Relaxed crystal structures

SrY3Te4 (Pm-3m), relaxed in r2SCAN+rVV10:
{"group": "Pm-3m", "cell": {"a": 6.248}, "sites": [["Sr", "1a", 0, 0, 0], ["Y", "3c", 0, 0.5, 0.5], ["Te", "1b", 0.5, 0.5, 0.5], ["Te", "3d", 0.5, 0, 0]]}

Y4AsTe3 (Pm-3m), relaxed in r2SCAN+rVV10:
{"group": "Pm-3m", "cell": {"a": 6.06}, "sites": [["As", "1a", 0, 0, 0], ["Te", "3c", 0, 0.5, 0.5], ["Y", "1b", 0.5, 0.5, 0.5], ["Y", "3d", 0.5, 0, 0]]}

SrY2Te3 (Immm), relaxed in r2SCAN+rVV10:
{"group": "Immm", "cell": {"a": 4.441, "b": 13.337, "c": 6.305}, "sites": [["Sr", "2a", 0, 0, 0], ["Y", "4g", 0, 0.3398, 0], ["Te", "2c", 0.5, 0.5, 0], ["Te", "4h", 0, 0.3232, 0.5]]}

SrY3Te4 (I4/mmm), relaxed in r2SCAN+rVV10:
{"group": "I4/mmm", "cell": {"a": 6.256, "c": 12.484}, "sites": [["Sr", "2a", 0, 0, 0], ["Y", "2b", 0, 0, 0.5], ["Y", "4d", 0, 0.5, 0.25], ["Te", "4c", 0, 0.5, 0], ["Te", "4e", 0, 0, 0.2547]]}

SrY3Te4 (R-3m), relaxed in r2SCAN+rVV10:
{"group": "R-3m", "cell": {"a": 4.423, "c": 43.437}, "sites": [["Sr", "3a", 0, 0, 0], ["Y", "3b", 0, 0, 0.5], ["Y", "6c", 0, 0, 0.2456], ["Te", "6c", 0, 0, 0.127], ["Te", "6c", 0, 0, 0.38]]}

SrY3Te4 (R3m), relaxed in r2SCAN+rVV10:
{"group": "R3m", "cell": {"a": 4.356, "c": 45.058}, "sites": [["Sr", "3a", 0, 0, 0], ["Y", "3a", 0, 0, 0.7548], ["Y", "3a", 0, 0, 0.4978], ["Y", "3a", 0, 0, 0.5809], ["Te", "3a", 0, 0, 0.3809], ["Te", "3a", 0, 0, 0.1263], ["Te", "3a", 0, 0, 0.8729], ["Te", "3a", 0, 0, 0.2869]]}

SrY3Te4 (P63mc), relaxed in r2SCAN+rVV10:
{"group": "P6_3mc", "cell": {"a": 4.38, "c": 29.631}, "sites": [["Sr", "2b", "1/3", "2/3", 0], ["Y", "2b", "1/3", "2/3", 0.6314], ["Y", "2a", 0, 0, 0.2464], ["Y", "2a", 0, 0, 0.3717], ["Te", "2a", 0, 0, 0.0699], ["Te", "2b", "1/3", "2/3", 0.1889], ["Te", "2b", "1/3", "2/3", 0.8096], ["Te", "2b", "1/3", "2/3", 0.4314]]}

BaY3Te4 (R-3m), relaxed in r2SCAN+rVV10:
{"group": "R-3m", "cell": {"a": 4.452, "c": 44.479}, "sites": [["Ba", "3a", 0, 0, 0], ["Y", "3b", 0, 0, 0.5], ["Y", "6c", 0, 0, 0.2438], ["Te", "6c", 0, 0, 0.1281], ["Te", "6c", 0, 0, 0.384]]}

BaY2Te3 (P-3m1), relaxed in r2SCAN+rVV10:
{"group": "P-3m1", "cell": {"a": 4.494, "c": 11.248}, "sites": [["Ba", "1a", 0, 0, 0], ["Y", "2d", "1/3", "2/3", 0.3515], ["Te", "1b", 0, 0, 0.5], ["Te", "2d", "1/3", "2/3", 0.8019]]}

BaY3Te4 (P63mc), relaxed in r2SCAN+rVV10:
{"group": "P6_3mc", "cell": {"a": 4.415, "c": 30.256}, "sites": [["Ba", "2b", "1/3", "2/3", 0], ["Y", "2b", "1/3", "2/3", 0.6345], ["Y", "2a", 0, 0, 0.2468], ["Y", "2a", 0, 0, 0.3694], ["Te", "2a", 0, 0, 0.0761], ["Te", "2b", "1/3", "2/3", 0.191], ["Te", "2b", "1/3", "2/3", 0.8083], ["Te", "2b", "1/3", "2/3", 0.4258]]}

BaY3Te4 (R-3m), relaxed in r2SCAN+rVV10:
{"group": "R-3m", "cell": {"a": 4.422, "c": 45.604}, "sites": [["Ba", "3a", 0, 0, 0], ["Y", "3b", 0, 0, 0.5], ["Y", "6c", 0, 0, 0.4205], ["Te", "6c", 0, 0, 0.1273], ["Te", "6c", 0, 0, 0.2835]]}
